Relaxed point defects in LaNi2Si2 (I4/mmm)

Each is one defect in a periodic cell, named by the atoms that it adds and removes. Nearby atoms may have rearranged, and its site needn't be the most stable one. Unless it was free, the lattice is the bulk crystal's, which may come from another functional.

One interstitial He atom (HeLa3Ni6Si6), relaxed in r2SCAN with the lattice free:
16
Lattice="-2.0278 2.0409 5.0256 4.0557 -4.0817 0 16.3294 -3.975 0" pbc="T T T"
He 16.006 -6.114 0
La 12.305 -4.201 0
La 4.03 -4.021 0
La 8.193 -3.997 0
Si 6.083 -2.04 1.311
Si 2.092 -1.956 1.354
Si 10.144 -1.966 1.747
Ni 14.408 -3.872 2.447
Ni 10.049 -4.144 2.476
Ni 8.022 -2.103 2.549
Ni 4.079 -2.004 2.514
Ni 2.051 0.037 2.511
Ni 16.436 -5.912 2.579
Si 12.172 -4.007 3.278
Si 4.056 0.001 3.714
Si 0.064 0.085 3.672

One interstitial N atom (La13NNi26Si26), relaxed in r2SCAN with the lattice free:
66
Lattice="0 -0.0001 9.8623 -10.1678 -2.0335 -4.9311 2.0336 -10.1678 4.9311" pbc="T T T"
Ni -8.158 -2.023 -2.476
Si -6.11 -2.042 -1.336
La -8.122 -8.14 -0.004
La -8.094 -4.065 -0.003
La -3.975 -3.982 -0.004
N -2.032 -2.04 -0.004
La -0.089 -0.098 -0.003
Si -6.124 -10.18 1.317
Si -6.074 -6.101 1.317
Si -2.029 -6.118 1.329
Si -6.11 -2.042 1.329
Si -2.032 -2.04 1.71
Ni -8.141 -10.154 2.461
Ni -4.085 -10.183 2.464
Ni -2.049 -8.166 2.469
Ni -6.099 -8.14 2.462
Ni -8.113 -6.098 2.464
Ni -4.056 -6.127 2.461
Ni 0.018 -6.081 2.455
Ni -6.073 -4.09 2.455
Ni -8.158 -2.023 2.469
Ni -2.017 -4.178 2.565
Ni -4.171 -2.055 2.565
Ni 0.107 -2.025 2.565
Si -8.128 -12.177 3.633
Si -4.06 -8.166 3.607
Si -8.138 -8.115 3.607
Si -0.001 -8.129 3.595
Si -8.121 -4.071 3.595
Si -4.07 -4.104 3.633
Si 0.033 -4.078 3.633
La -1.94 -10.264 4.928
La -6.1 -10.164 4.928
La -6.098 -6.117 4.928
La -2.024 -6.146 4.928
La -6.138 -2.048 4.928
La -2.032 -2.04 4.928
Si -8.128 -12.177 6.222
Si -4.06 -8.166 6.248
Si -8.138 -8.115 6.248
Si -4.07 -4.104 6.222
Si 0.033 -4.078 6.222
Si -0.001 -8.129 6.26
Si -8.121 -4.071 6.26
Ni -2.017 -4.179 7.291
Ni -4.17 -2.055 7.291
Ni 0.107 -2.025 7.291
Ni -8.141 -10.154 7.395
Ni -4.085 -10.183 7.392
Ni -2.049 -8.166 7.386
Ni -6.099 -8.141 7.393
Ni -8.113 -6.098 7.392
Ni -4.056 -6.127 7.395
Ni 0.018 -6.081 7.4
Ni -6.073 -4.09 7.4
Ni -0.013 -10.069 7.496
Si -2.032 -2.04 8.145
Si -6.124 -10.18 8.538
Si -6.074 -6.101 8.538
Si -2.029 -6.118 8.526
Si -2.063 -10.169 8.564
La -4.076 -8.141 9.859
La -0.006 -8.102 9.859
La -0.09 -3.983 9.859
Si -2.063 -10.169 11.153
Ni -0.013 -10.069 12.222

One interstitial O atom (La13Ni26OSi26), relaxed in r2SCAN with the lattice free:
66
Lattice="0 0 9.8642 -10.1724 -2.0345 -4.9321 2.0345 -10.1725 4.9321" pbc="T T T"
Ni -8.046 -2.044 -2.571
Si -10.165 -2.057 -1.762
Si -6.091 -2.057 -1.351
La -8.136 -8.125 -0.022
La -4.06 -4.102 -0.022
La -8.202 -4.025 -0.022
O -10.165 -2.057 -0.022
Si -6.089 -10.167 1.272
Si -6.104 -6.104 1.303
Si -2.02 -6.148 1.303
Si -6.091 -2.057 1.307
Si -2.035 -2.086 1.272
Si -10.165 -2.057 1.717
Ni -4.08 -10.185 2.449
Ni -8.144 -10.111 2.361
Ni -2.046 -8.168 2.442
Ni -6.103 -8.142 2.446
Ni -8.121 -6.109 2.439
Ni -4.062 -6.126 2.444
Ni -0.003 -6.144 2.439
Ni -6.078 -4.085 2.442
Ni -2.02 -4.111 2.446
Ni -4.044 -2.068 2.449
Ni 0.02 -2.142 2.361
Ni -8.046 -2.044 2.527
Si -8.131 -8.156 3.581
Si -4.084 -8.168 3.584
Si -0.021 -8.153 3.616
Si -8.102 -4.099 3.616
Si -4.04 -4.084 3.584
Si 0.007 -4.097 3.581
La -6.164 -10.266 4.91
La -2.063 -10.2 4.91
La -6.086 -6.125 4.91
La -2.037 -6.128 4.91
La -10.165 -2.057 4.91
La -6.061 -2.052 4.91
La -1.96 -1.987 4.91
Si -8.131 -8.156 6.239
Si -4.084 -8.168 6.235
Si -0.021 -8.153 6.204
Si -8.102 -4.099 6.204
Si -4.04 -4.084 6.235
Si 0.007 -4.097 6.239
Ni -0.077 -10.208 7.293
Ni -4.08 -10.185 7.371
Ni -2.046 -8.168 7.378
Ni -6.103 -8.142 7.374
Ni -8.121 -6.109 7.381
Ni -4.062 -6.126 7.376
Ni -0.003 -6.144 7.381
Ni -6.078 -4.085 7.378
Ni -2.02 -4.111 7.374
Ni -4.044 -2.068 7.371
Ni -8.144 -10.111 7.459
Ni 0.02 -2.142 7.459
Si -6.089 -10.167 8.548
Si -2.032 -10.196 8.513
Si -6.104 -6.104 8.516
Si -2.02 -6.148 8.516
Si -2.035 -2.086 8.548
La -4.063 -8.151 9.842
La 0.078 -8.228 9.842
La 0.012 -4.127 9.842
Si -2.032 -10.196 11.171
Ni -0.077 -10.208 12.391
